Relaxed point defects in Sc2Te5O13 (P-1)

Each is one defect in a periodic cell, named by the atoms that it adds and removes. Nearby atoms may have rearranged, and its site needn't be the most stable one. Unless it was free, the lattice is the bulk crystal's, which may come from another functional.

Sc in place of one O atom (O77Sc13Te30, charge +4, atomic moments summing to 0.7 μB), loosely relaxed in r2SCAN+rVV10:
120
Lattice="-8.9409 -8.2019 -0.006 7.26 0.4772 10.3463 -10.852 8.2041 -0.0161" pbc="T T T"
O -9.5 1.47 0.017
O -2.986 1.399 0.068
O -16.202 1.476 0.072
Te -13.634 5.058 0.242
Te -7.024 5.089 0.242
Te -9.262 -3.022 0.423
O -11.998 2.648 0.426
O -7.818 -5.432 0.542
O -5.429 2.706 0.525
Te -5.759 -1.045 0.812
O -14.017 0.009 0.899
O -0.856 0.024 0.9
O -7.365 0.166 0.864
O -5.352 -4.016 1.037
Te -10.102 7.102 0.986
Te -12.51 -1.169 1.083
O -11.937 -4.154 1.19
O -9.587 4.081 1.188
O -18.077 0.243 1.875
O -11.441 0.168 1.874
O -4.875 0.194 1.911
Sc -15.869 0.523 1.948
Sc -9.219 0.453 1.946
Sc -2.693 0.479 1.993
O -8.692 -1.729 2.17
O -14.421 2.274 2.163
O -2.625 -1.667 2.271
O -1.282 2.156 2.292
O -7.824 2.319 2.295
O -6.898 6.59 2.383
Sc -8.125 -6.069 2.533
Sc -12.34 2.192 2.465
Sc -5.741 2.249 2.541
Te -4.714 -4.554 2.794
O -6.077 -5.845 2.911
O -12.233 4.162 2.939
O -13.078 -1.682 2.975
O 0.113 -1.654 2.979
O -10.304 2.098 2.961
O -3.724 2.143 3.028
Te -9.06 3.507 3.081
Te -2.368 3.469 3.112
O -5.785 4.181 3.187
O -8.673 -4.207 3.271
O -6.332 -2.817 3.713
Te -1.531 -2.31 3.67
Te -5.807 5.961 3.776
Te -8.221 -2.496 3.867
O -8.576 0.077 3.928
O -15.276 0.357 4.017
O -2.11 0.061 4.066
O -6.13 1.328 4.463
O 0.406 1.282 4.476
O -12.84 1.679 4.493
Te 1.762 -0.702 4.919
Te -4.6 -0.414 4.931
Te -11.443 -0.475 4.96
O -8.508 2.76 4.973
O -1.926 2.754 4.996
O -4.427 -5.032 5.076
O -8.261 5.835 5.345
O -10.719 -2.191 5.369
Te -7.805 1.044 5.351
Te -1.213 1.032 5.443
Te -14.453 1.329 5.402
Sc -5.46 -3.204 5.623
O -6.194 -1.081 5.831
O 0.14 -1.057 5.832
O -13.07 -0.696 5.892
O 2.438 0.29 6.444
O -3.892 0.426 6.44
O -10.58 0.52 6.356
Te -6.94 -5.731 6.469
Te -11.105 2.767 6.585
Te -4.431 2.841 6.592
O -7.04 -3.682 6.692
Te -10.061 -2.966 7.205
O -4.545 4.627 7.162
Te -7.643 5.132 7.208
O -0.652 -3.61 7.332
O -8.772 -1.586 7.312
O -6.498 6.624 7.344
O -1.876 -6.008 7.376
Te -2.865 -3.255 7.361
O -6.054 2.202 7.375
O 0.394 2.184 7.373
O -4.723 -2.552 7.455
O -2.222 -1.502 7.501
Sc -6.739 -1.621 7.846
Sc -4.422 6.564 7.786
Sc -0.11 -1.602 7.86
O 3.165 2.19 7.941
O 1.849 -2.064 8.026
O -11.277 -1.783 8.021
O -9.982 2.258 8.019
O -3.316 2.294 8.031
Sc -9.812 0.084 8.394
Sc 3.454 0.098 8.362
O -7.635 0.288 8.403
Sc -3.083 0.205 8.514
O -0.972 0.328 8.542
O 5.558 0.286 8.503
O -7.061 4.558 9.088
O -0.516 4.613 9.093
O -2.84 -3.632 9.206
O -5.11 0.224 9.237
Te -6.54 1.549 9.281
Te -2.397 -6.627 9.447
O -11.658 0.433 9.449
O 1.561 0.386 9.425
Te -0.052 1.692 9.448
O -7.034 -2.279 9.746
O -4.751 6.054 9.818
O -0.405 -2.161 9.875
Te 1.057 -4.627 9.963
Te -3.11 3.655 10.007
Te -5.458 -4.612 10.054
O -9.513 -0.973 10.181
O 3.486 -1.027 10.205
O -2.901 -0.953 10.274

Sc in place of one Te atom (O78Sc13Te29, charge -1), loosely relaxed in r2SCAN+rVV10:
120
Lattice="-8.9409 -8.2019 -0.006 7.26 0.4772 10.3463 -10.852 8.2041 -0.0161" pbc="T T T"
O -16.169 1.537 0.15
O -9.602 1.472 0.099
O -2.975 1.463 0.151
Te -9.325 -3.079 0.291
Te -13.685 5.039 0.274
Te -7.039 5.091 0.267
O -7.794 -5.445 0.522
O -12.055 2.732 0.5
O -5.442 2.732 0.512
O -7.511 0.028 0.825
O -14.067 0.041 0.904
O -0.887 0.034 0.919
Sc -5.79 -1.16 0.99
Te -12.502 -1.101 1.004
Te -10.173 7.103 1.004
O -11.958 -4.096 1.194
O -5.383 -3.965 1.161
O -9.627 4.094 1.179
O -18.101 0.238 1.859
O -11.507 0.229 1.884
Sc -9.261 0.433 1.924
Sc -15.906 0.475 1.944
O -4.835 0.268 1.953
Sc -2.779 0.48 2.027
O -14.405 2.379 2.243
O -10.168 -5.896 2.277
O -7.806 2.278 2.257
O -9.255 -1.691 2.354
O -2.671 -1.692 2.37
O -6.941 6.541 2.353
Sc -8.104 -6.002 2.533
Sc -5.71 2.109 2.511
Sc -12.329 2.227 2.53
O -6.478 -1.887 2.829
O -13.1 -1.761 2.891
O -10.743 6.502 2.916
O -6.041 -6.004 2.968
O -10.287 2.147 2.983
Te -4.75 -4.639 3.093
O -3.693 2.234 3.071
Te -8.978 3.501 3.069
Te -2.367 3.562 3.091
O -5.847 4.128 3.136
O -12.322 4.161 3.149
O -8.175 -4.097 3.169
Te -8.077 -2.291 3.721
Te -5.806 5.905 3.726
Te -1.528 -2.252 3.764
O -15.172 0.164 3.949
O -8.54 0.114 3.955
O -1.988 0.136 4.014
O 0.481 1.341 4.458
O -12.724 1.4 4.454
O -6.117 1.379 4.491
O -4.196 -5.356 4.929
Te -11.367 -0.609 4.933
Te -4.769 -0.618 4.932
Te 1.84 -0.621 4.946
O -8.479 2.794 4.941
O -1.828 2.836 4.964
O -8.267 5.846 5.349
O -10.658 -2.335 5.383
O -4.021 -2.335 5.389
Te -14.358 1.104 5.371
Te -7.758 1.063 5.39
Te -1.137 1.101 5.426
O -13.003 -0.888 5.857
O -6.398 -0.929 5.854
O 0.221 -0.939 5.872
O -10.549 0.36 6.336
O -3.979 0.363 6.348
O 2.657 0.331 6.357
Te -6.806 -5.453 6.603
Te -11.031 2.765 6.603
Te -4.411 2.751 6.571
O -6.823 -3.659 7.216
O -0.258 -3.662 7.235
Te -10.092 -3.049 7.246
O -4.477 4.541 7.179
Te -7.717 5.124 7.205
Te -3.471 -3.036 7.27
O -8.824 -1.656 7.324
O -2.206 -1.649 7.324
O 0.474 2.223 7.286
O -6.479 6.533 7.332
O -1.814 -6.029 7.407
O -6.049 2.2 7.39
Sc -6.769 -1.735 7.791
Sc -0.157 -1.691 7.83
Sc -4.439 6.482 7.798
O 1.897 -1.926 8.017
O 3.228 2.14 8.044
O -9.884 2.166 7.981
O -3.277 2.177 7.963
O -4.694 -1.847 8.059
O -2.369 6.35 8.051
Sc -9.833 0.026 8.352
Sc -3.221 0.032 8.356
Sc 3.3 0.004 8.388
O -1.077 0.246 8.442
O -7.631 0.263 8.435
O 5.516 0.248 8.489
O -2.807 -3.581 9.138
O -7.126 4.54 9.11
O -0.543 4.595 9.137
O 1.46 0.303 9.332
Te -6.621 1.586 9.309
Te -2.408 -6.635 9.357
O -11.688 0.429 9.403
O -5.063 0.447 9.407
Te -0.06 1.475 9.461
O -7.056 -2.221 9.824
O -4.792 6.018 9.823
O -0.369 -2.182 9.888
Te -3.139 3.615 10.038
Te -5.468 -4.603 10.054
Te 1.113 -4.544 10.059
O -9.531 -0.969 10.18
O -2.908 -0.963 10.198
O 3.427 -1.102 10.263

Te in place of one O atom (O77Sc12Te31, charge +2), loosely relaxed in r2SCAN+rVV10:
120
Lattice="-8.9409 -8.2019 -0.006 7.26 0.4772 10.3463 -10.852 8.2041 -0.0161" pbc="T T T"
O -16.247 1.41 -0.001
O -9.566 1.475 0.115
O -2.987 1.464 0.148
Te -13.608 5.1 0.202
Te -7.052 5.105 0.313
Te -9.306 -3.046 0.448
O -12.023 2.725 0.444
O -7.844 -5.532 0.46
O -5.461 2.731 0.549
O -14.109 -0.091 0.833
O -7.464 0.046 0.916
O -0.88 0.04 0.894
O -5.405 -4.109 0.969
Te -12.517 -1.158 1.02
Te -5.892 -1.098 1.003
Te -10.162 7.095 1.001
O -9.617 4.092 1.227
O -12.001 -4.123 1.267
O -18.118 0.228 1.882
O -11.533 0.224 1.856
O -4.909 0.243 1.916
Sc -15.917 0.414 1.882
Sc -9.328 0.456 1.937
Sc -2.702 0.468 1.98
O -14.369 2.144 2.005
O -10.176 -5.921 2.314
O -9.253 -1.668 2.336
O -2.689 -1.662 2.315
O -7.815 2.295 2.312
O -6.956 6.51 2.415
Sc -8.074 -6.007 2.52
Sc -12.324 2.197 2.464
Sc -5.749 2.238 2.52
Te -4.628 -4.678 2.672
O -5.982 -5.982 2.848
O -13.107 -1.744 2.915
O -6.523 -1.657 2.911
O -10.773 6.486 2.924
O -8.137 -4.04 3.029
O -10.298 2.127 3.002
O -12.366 4.154 3.021
O -3.73 2.134 3.076
Te -9.029 3.514 3.065
Te -2.413 3.496 3.144
O -5.806 4.131 3.254
Te -8.122 -2.303 3.738
Te -1.572 -2.283 3.701
Te -5.796 5.944 3.788
O -8.621 0.095 3.981
O -1.993 0.093 3.995
O -15.173 0.22 3.953
O -12.727 1.487 4.429
O -6.119 1.174 4.508
O 0.459 1.399 4.485
O -4.094 -5.187 4.757
Te -4.817 -0.374 4.84
Te -11.346 -0.555 4.915
Te 1.841 -0.596 4.965
O -8.429 2.753 5.003
O -1.899 2.782 5.006
Te -5.189 -3.342 5.263
Te -14.341 1.177 5.347
O -8.25 5.884 5.343
O -10.61 -2.263 5.36
Te -7.899 1.018 5.444
Te -1.159 1.048 5.417
O -6.248 -1.22 5.801
O 0.209 -0.942 5.88
O -12.986 -0.754 5.873
O -10.459 0.447 6.272
O -4.025 0.337 6.364
O 2.624 0.373 6.391
Te -11.081 2.815 6.554
Te -4.416 2.817 6.629
Te -6.917 -5.435 6.677
O -4.453 4.598 7.199
Te -7.669 5.157 7.21
O -1.818 -6.057 7.35
O -0.446 -3.647 7.299
Te -10.007 -2.991 7.252
O -6.45 6.584 7.309
O -7.321 -3.707 7.377
O -8.789 -1.56 7.355
O -2.221 -1.585 7.381
O 0.415 2.05 7.394
O -6.057 2.22 7.401
Te -3.235 -3.16 7.516
Sc -4.389 6.555 7.792
Sc -6.75 -1.763 7.898
Sc -0.134 -1.675 7.855
O -9.935 2.197 7.94
O 1.899 -1.932 8.033
O -11.257 -1.782 8.007
O -3.292 2.192 8.012
O -4.668 -2.063 8.106
O 3.189 2.228 8.074
Sc -3.202 0.048 8.425
Sc 3.377 0.049 8.37
Sc -9.812 0.057 8.397
O -7.599 0.258 8.399
O 5.538 0.287 8.448
O -1.058 0.25 8.523
O -7.051 4.573 9.066
O -0.589 4.645 9.179
O -2.811 -3.662 9.323
Te -6.598 1.556 9.327
Te -2.394 -6.628 9.369
O -11.69 0.416 9.405
O -5.073 0.366 9.376
O 1.507 0.395 9.422
Te -0.041 1.582 9.373
O -4.67 6.016 9.813
Te 1.017 -4.678 9.89
O -7.052 -2.234 9.879
O -0.428 -2.184 9.917
Te -3.106 3.625 10.026
Te -5.48 -4.589 10.098
O -2.92 -0.984 10.24
O 3.659 -0.985 10.159
O -9.512 -0.939 10.244

Te in place of one O atom (O77Sc12Te31, charge +4), loosely relaxed in r2SCAN+rVV10:
120
Lattice="-8.9409 -8.2019 -0.006 7.26 0.4772 10.3463 -10.852 8.2041 -0.0161" pbc="T T T"
O -16.192 1.444 0.052
O -2.967 1.427 0.116
O -9.532 1.492 0.095
Te -13.582 5.07 0.274
Te -7.03 5.08 0.279
Te -9.337 -3.019 0.404
O -12.013 2.701 0.445
O -7.826 -5.532 0.464
O -5.453 2.685 0.473
O -14.082 -0.02 0.892
O -7.414 0.089 0.933
O -0.826 0.072 0.932
Te -5.864 -1.11 0.99
Te -10.126 7.089 0.97
O -5.387 -4.119 1.133
Te -12.543 -1.152 1.085
O -12.036 -4.164 1.226
O -9.597 4.11 1.197
O -18.086 0.209 1.865
O -11.519 0.229 1.854
O -4.877 0.212 1.923
Sc -15.91 0.413 1.925
Sc -9.322 0.483 1.904
Sc -2.674 0.451 1.97
O -9.197 -1.664 2.206
O -14.404 2.243 2.175
O -2.589 -1.677 2.304
O -7.824 2.334 2.306
O -1.284 2.26 2.324
O -6.942 6.485 2.389
Sc -8.129 -6.04 2.483
Sc -12.336 2.205 2.493
Sc -5.771 2.26 2.456
O -6.065 -6.057 2.931
Te -4.751 -4.718 2.908
O -8.195 -4.058 2.947
O -13.087 -1.723 2.942
O -6.477 -1.712 2.98
O -10.304 2.128 2.972
Te -9.066 3.538 3.044
O -10.707 6.508 3.033
O -3.762 2.089 3.09
Te -2.469 3.477 3.136
O -12.257 4.157 3.061
O -5.738 4.138 3.184
Te -8.168 -2.333 3.672
Te -1.527 -2.29 3.74
Te -5.8 5.933 3.784
O -8.639 0.096 3.929
O -15.154 0.137 3.955
O -2.012 0.099 4.022
O -6.128 1.222 4.455
O 0.462 1.391 4.504
O -12.734 1.494 4.465
Te -4.799 -0.179 4.74
Te 1.747 -0.706 4.845
O -4.311 -5.366 4.942
Te -11.308 -0.546 4.918
O -8.479 2.755 4.998
O -1.917 2.794 4.995
O -10.537 -2.246 5.345
O -8.25 5.879 5.333
Te -5.656 -3.065 5.372
Te -7.991 1.015 5.421
Te -14.345 1.112 5.374
Te -1.181 1.071 5.423
O -6.251 -1.117 5.753
O 0.18 -0.992 5.847
O -12.896 -0.801 5.911
O -10.341 0.452 6.254
O -4.037 0.488 6.283
O 2.504 0.358 6.366
Te -6.762 -5.855 6.517
Te -11.139 2.847 6.608
Te -4.452 2.874 6.654
O -6.358 -3.538 7.089
Te -9.941 -2.975 7.214
Te -7.624 5.158 7.233
O -0.674 -3.613 7.309
O -8.615 -1.64 7.347
O -2.148 -1.489 7.295
O -4.45 4.627 7.305
O -6.435 6.616 7.326
O -1.864 -6.099 7.353
Te -3.157 -3.064 7.411
O 0.557 2.217 7.433
O -6.109 2.281 7.409
Sc -4.34 6.573 7.837
Sc -0.116 -1.623 7.873
O 1.903 -1.96 8.025
O -11.164 -1.764 7.991
O -4.508 -1.823 7.988
Sc -6.569 -1.46 8.044
O 3.332 2.082 7.976
O -10.022 2.249 8.016
O -3.367 2.197 8.052
Sc -3.24 0.04 8.396
Sc -9.802 0.065 8.394
O -7.686 0.378 8.408
Sc 3.448 -0.001 8.456
O -1.011 0.291 8.49
O 5.575 0.252 8.525
O -7.052 4.594 9.098
O -0.474 4.606 9.113
O -2.843 -3.618 9.195
O -5.234 0.268 9.223
Te -6.611 1.635 9.334
Te -2.377 -6.618 9.395
O -11.672 0.386 9.429
O 1.538 0.379 9.441
Te -0.018 1.59 9.407
O -7.017 -2.231 9.85
O -0.439 -2.17 9.91
O -4.667 6.022 9.861
Te -5.461 -4.627 10.048
Te 1.071 -4.635 9.986
Te -3.107 3.626 10.009
O -9.516 -0.972 10.22
O 3.643 -1.016 10.239
O -2.922 -0.946 10.193

Te in place of one O atom (O77Sc12Te31, charge +6), loosely relaxed in r2SCAN+rVV10:
120
Lattice="-8.9409 -8.2019 -0.006 7.26 0.4772 10.3463 -10.852 8.2041 -0.0161" pbc="T T T"
O -9.385 1.536 0.043
O -16.162 1.511 0.101
Te -9.346 -3.006 0.346
Te -13.642 5.045 0.297
Te -7.051 5.093 0.339
O -11.947 2.629 0.457
O -5.438 2.657 0.464
O -7.813 -5.42 0.589
Te -5.725 -1.071 0.762
O -7.371 0.172 0.825
O -13.983 0.036 0.9
O -0.789 0.08 0.878
Te -10.049 7.09 0.923
O -5.34 -4.04 1.142
Te -12.519 -1.185 1.118
O -9.591 4.095 1.243
O -12.012 -4.336 1.316
O -11.418 0.163 1.836
O -4.84 0.205 1.834
Sc -2.621 0.415 1.823
O -18.052 0.221 1.859
Sc -15.855 0.495 1.939
Sc -9.215 0.491 1.938
O -8.921 -1.696 2.11
O -14.412 2.262 2.218
O -15.794 -1.662 2.326
O -2.524 -1.653 2.286
O -7.8 2.33 2.306
O -1.353 2.036 2.372
Sc -8.132 -6.135 2.492
Sc -12.323 2.145 2.477
Sc -5.758 2.313 2.462
O -6.114 -5.907 2.97
Te -4.713 -4.642 2.965
O -13.044 -1.666 2.99
O -10.275 2.06 2.996
O -12.204 4.111 3.004
O -10.68 6.521 3.042
Te -9.052 3.491 3.122
O -5.695 4.181 3.126
O -9.035 -4.181 3.199
Te -2.19 3.445 3.29
O -3.8 1.847 3.375
O -6.627 -2.726 3.634
Te -1.469 -2.355 3.7
Te -8.466 -2.395 3.837
Te -5.787 5.952 3.771
O -8.415 0.019 3.876
O -15.199 0.164 3.965
O -2.153 0.089 4.202
O -6.01 1.337 4.437
O 0.432 1.257 4.436
Te -4.204 0.239 4.492
O -12.725 1.436 4.478
O -4.231 -5.32 4.915
Te 1.792 -0.747 4.877
Te -11.446 -0.531 4.951
O -8.412 2.687 4.952
O -1.794 2.773 5.11
Te -7.696 0.982 5.347
O -8.258 5.807 5.347
Te -14.388 1.141 5.373
O -10.745 -2.245 5.47
Te -5.578 -2.667 5.628
Te -1.03 1.063 5.616
O 0.163 -0.999 5.839
O -6.446 -1.031 5.935
O -13.058 -0.823 5.878
Te -6.809 -5.814 6.287
O -10.604 0.516 6.349
O -3.895 0.66 6.278
O -6.983 -3.652 6.441
O 2.491 0.282 6.403
Te -11.072 2.67 6.536
Te -4.463 2.924 6.687
O 0.442 2.178 7.088
O -0.787 -3.609 7.24
Te -7.618 5.131 7.242
O -1.872 -6.035 7.327
Te -2.808 -3.327 7.283
Te -10.04 -2.953 7.304
O -8.765 -1.561 7.43
O -2.275 -1.524 7.353
O -6.112 2.231 7.361
O -4.632 4.643 7.397
O -6.537 6.668 7.425
O -4.852 -2.384 7.473
Sc -0.139 -1.616 7.841
O -5.775 -5.961 7.862
Sc -4.426 6.583 7.851
O 1.762 -2.201 8.007
O -9.997 2.278 8.014
Sc -6.723 -1.336 8.072
O -3.418 2.264 8.14
O -2.344 6.427 8.098
Sc -9.827 0.1 8.4
Sc -3.193 0.125 8.374
Sc 3.494 0.19 8.396
O -1.042 0.325 8.488
O 5.598 0.306 8.513
O -7.742 0.444 8.464
O -2.894 -3.655 9.127
O -5.257 0.153 9.074
O -7.104 4.561 9.147
O -0.509 4.612 9.172
Te -6.544 1.631 9.31
Te -2.35 -6.586 9.412
O 1.534 0.328 9.366
Te -0.109 1.648 9.447
O -11.626 0.45 9.455
O -0.466 -2.154 9.846
O -7.068 -2.213 9.865
O -4.773 6.083 9.886
Te 1.094 -4.575 10.05
Te -3.079 3.682 10.029
Te -5.454 -4.598 10.055
O -3 -0.98 10.121
O -9.579 -0.965 10.259
O 3.486 -1.01 10.252
O 4.272 1.847 10.31

Te in place of one O atom (O77Sc12Te31, charge -2), relaxed in r2SCAN+rVV10:
120
Lattice="-8.9409 -8.2019 -0.006 7.26 0.4772 10.3463 -10.852 8.2041 -0.0161" pbc="T T T"
O -16.228 1.456 0.091
O -9.618 1.486 0.087
Te -9.411 -3.113 0.165
O -2.986 1.417 0.168
Te -13.625 5.065 0.247
Te -7.056 5.109 0.332
O -7.815 -5.446 0.539
O -5.416 2.713 0.549
O -12.062 2.752 0.482
O -14.111 -0.087 0.806
O -0.896 -0.024 0.873
O -7.493 0.077 0.853
Te -12.489 -1.122 0.974
Te -5.973 -1.119 0.987
Te -10.128 7.12 0.984
O -5.351 -4.086 1.112
O -11.859 -4.142 1.169
O -9.657 4.105 1.232
O -11.55 0.275 1.821
O -18.122 0.261 1.892
Sc -15.867 0.48 1.939
Sc -9.312 0.499 1.938
O -4.978 0.161 1.972
Sc -2.73 0.43 2.007
O -9.555 -1.572 2.24
O -14.351 2.05 2.177
O -1.217 2.147 2.289
O -7.796 2.354 2.26
O -2.653 -1.711 2.37
O -6.939 6.531 2.376
O -6.889 -1.938 2.514
Sc -12.314 2.171 2.495
Sc -8.062 -5.961 2.565
Sc -5.715 2.184 2.584
O -5.969 -5.963 2.929
O -13.089 -1.694 2.901
O -10.723 6.458 2.94
Te -4.534 -4.68 2.964
O -10.277 2.128 2.999
O -3.668 2.133 2.994
O -8.685 -4.054 3.057
Te -8.999 3.518 3.117
Te -2.31 3.47 3.075
O -12.311 4.115 3.14
O -5.723 4.169 3.082
Te -8.426 -2.244 3.634
Te -1.504 -2.288 3.747
Te -5.77 5.927 3.74
O -8.423 0.152 3.902
O -15.182 0.096 3.999
O -1.894 0.062 3.999
O -12.644 1.276 4.444
O 0.529 1.403 4.501
O -6.106 1.575 4.523
O -3.999 -5.408 4.834
Te -11.377 -0.621 4.924
Te 1.889 -0.588 4.948
Te -6.006 -3.242 4.952
O -8.531 2.809 4.964
O -1.847 2.761 4.964
Te -4.56 -0.798 5.21
O -10.744 -2.389 5.44
Te -14.305 1.064 5.371
Te -7.675 1.082 5.395
Te -1.109 1.051 5.42
O -8.256 5.87 5.357
O -13.018 -0.915 5.831
O 0.249 -0.926 5.847
O -6.238 -0.58 6.186
O -10.572 0.342 6.335
O 2.684 0.331 6.386
O -3.824 0.552 6.485
Te -4.395 2.738 6.563
Te -11.02 2.768 6.555
Te -6.794 -5.437 6.757
Te -3.458 -2.867 7.124
O -4.509 4.563 7.15
O -0.213 -3.635 7.152
Te -7.725 5.147 7.225
Te -10.108 -3.052 7.275
O -8.829 -1.666 7.298
O -6.467 6.541 7.32
O -1.778 -6.012 7.417
O -2.187 -1.484 7.401
O 0.476 2.051 7.4
O -6.027 2.228 7.429
O -7.123 -3.868 7.758
Sc -0.15 -1.689 7.796
Sc -4.427 6.451 7.776
Sc -6.811 -1.783 7.867
O -9.86 2.173 7.921
O -3.231 2.349 8.019
O -5.582 -6.077 8.074
O -4.784 -1.991 8.114
O 1.912 -1.87 8.057
O -2.363 6.377 8.068
Sc -9.811 0.045 8.346
Sc 3.389 0.003 8.396
O -7.655 0.248 8.443
O 5.59 0.245 8.444
Sc -3.101 0.242 8.451
O -0.994 0.308 8.515
O -2.819 -3.611 8.967
O -7.111 4.568 9.103
O -0.603 4.639 9.202
Te -6.625 1.557 9.318
Te -2.395 -6.632 9.357
O -5.049 0.443 9.398
O -11.638 0.47 9.441
O 1.553 0.478 9.404
Te 0.019 1.649 9.355
O -0.453 -2.207 9.79
O -4.699 5.956 9.809
O -7.069 -2.18 9.915
Te 1.092 -4.598 10.04
Te -3.141 3.669 10.047
Te -5.456 -4.628 10.059
O -2.983 -1.001 10.091
O -9.55 -0.955 10.214
O 3.698 -1.003 10.19

Te in place of one O atom (O77Sc12Te31, charge -4), loosely relaxed in r2SCAN+rVV10:
120
Lattice="-8.9409 -8.2019 -0.006 7.26 0.4772 10.3463 -10.852 8.2041 -0.0161" pbc="T T T"
O -16.137 1.478 0.086
O -9.599 1.491 0.123
O -2.769 1.544 0.222
Te -9.441 -3.126 0.28
Te -13.658 5.058 0.256
O -5.456 2.632 0.357
Te -7.125 5.064 0.437
O -7.795 -5.587 0.477
O -12.081 2.662 0.49
O -13.978 0.112 0.967
O -7.37 0.094 0.968
O -0.746 0.187 0.997
Te -10.138 7.077 1.008
Te -12.506 -1.192 1.136
Te -5.894 -1.196 1.143
O -5.394 -4.124 1.176
O -9.714 4.14 1.159
O -11.668 -3.657 1.379
O -4.809 0.279 1.689
O -18.029 0.176 1.867
O -11.447 0.156 1.934
Sc -9.257 0.45 1.902
O -9.125 -1.755 2.023
Sc -15.864 0.487 1.956
Sc -2.67 0.609 2.033
O -7.863 2.362 2.22
O -2.538 -1.625 2.327
O -14.479 2.378 2.303
Sc -5.739 2.133 2.39
O -6.918 6.534 2.396
Sc -8.171 -6.136 2.497
O -10.207 -5.762 2.454
Sc -12.417 2.217 2.538
O -10.645 6.466 2.841
O -6.081 -1.729 2.89
O -10.368 2.21 2.945
O -3.755 2.199 2.873
O -6.073 -6.154 2.975
O -7.708 -4.197 2.996
O -13.112 -1.684 2.975
Te -4.926 -4.664 3.104
Te -11.467 -4.445 3.131
Te -9.058 3.544 3.058
O -5.822 4.148 3.061
O -12.398 4.16 3.126
Te -8.956 -2.9 3.602
Te -1.469 -2.249 3.763
Te -5.815 5.884 3.781
O -8.835 0.198 3.897
O -15.156 0.111 3.992
O -1.847 0.165 3.984
O -6.212 1.32 4.304
O -12.757 1.394 4.471
O 0.501 1.493 4.547
Te -4.461 -0.603 4.644
O -4.26 -5.367 4.947
O -8.493 2.839 4.883
O -3.494 -2.237 5.004
Te -11.377 -0.554 5.009
Te 1.946 -0.535 4.998
Te -7.83 1.03 5.247
O -1.942 2.804 5.177
O -8.147 5.892 5.311
Te -14.416 1.137 5.413
O -10.665 -2.267 5.534
Te -1.134 1.129 5.475
Te -6.69 -1.722 5.553
O -12.995 -0.875 5.927
O 0.368 -0.889 5.953
O -3.904 0.357 6.231
O -10.521 0.404 6.385
O 2.849 0.358 6.358
Te -7.386 -4.65 6.455
Te -4.431 2.739 6.545
Te -11.061 2.832 6.579
O -0.435 -3.594 7.17
Te -3.238 -3.071 7.195
O -4.467 4.532 7.171
Te -7.606 5.083 7.178
O -1.84 -6.002 7.325
O -2.113 -1.58 7.312
O -6.106 2.198 7.332
O -6.42 6.524 7.344
Te -10.067 -3.069 7.356
O 0.342 2.269 7.356
O -8.791 -1.671 7.572
Sc -4.391 6.493 7.84
O -4.584 -1.92 7.878
Sc -0.072 -1.569 7.913
O 1.926 -2.093 7.999
O -3.428 2.118 8.014
O -9.94 2.254 8
O -6.858 -3.714 8.064
O -2.344 6.415 8.139
Sc -6.643 -1.593 8.305
Sc -3.29 -0.031 8.278
O 3.239 2.098 8.343
Sc -9.867 0.02 8.411
Sc 3.332 0.03 8.356
O -1.175 0.324 8.447
O 5.584 0.241 8.526
O -7.73 0.321 8.476
O -2.832 -3.664 8.999
O 1.311 0.184 8.979
O -7.063 4.499 9.092
O -5.269 0.201 9.154
Te 0.016 1.548 9.231
Te -6.604 1.585 9.297
O -0.553 4.564 9.262
Te -2.387 -6.6 9.39
O -11.658 0.482 9.395
Te -5.539 -4.816 9.714
O -0.504 -2.215 9.822
O -4.714 5.924 9.848
Te 1.092 -4.61 10.034
Te -3.169 3.6 10.034
O -3.037 -1.054 10.083
O 3.653 -1.053 10.127
O -7.084 -2.131 10.219
O -9.557 -0.988 10.288
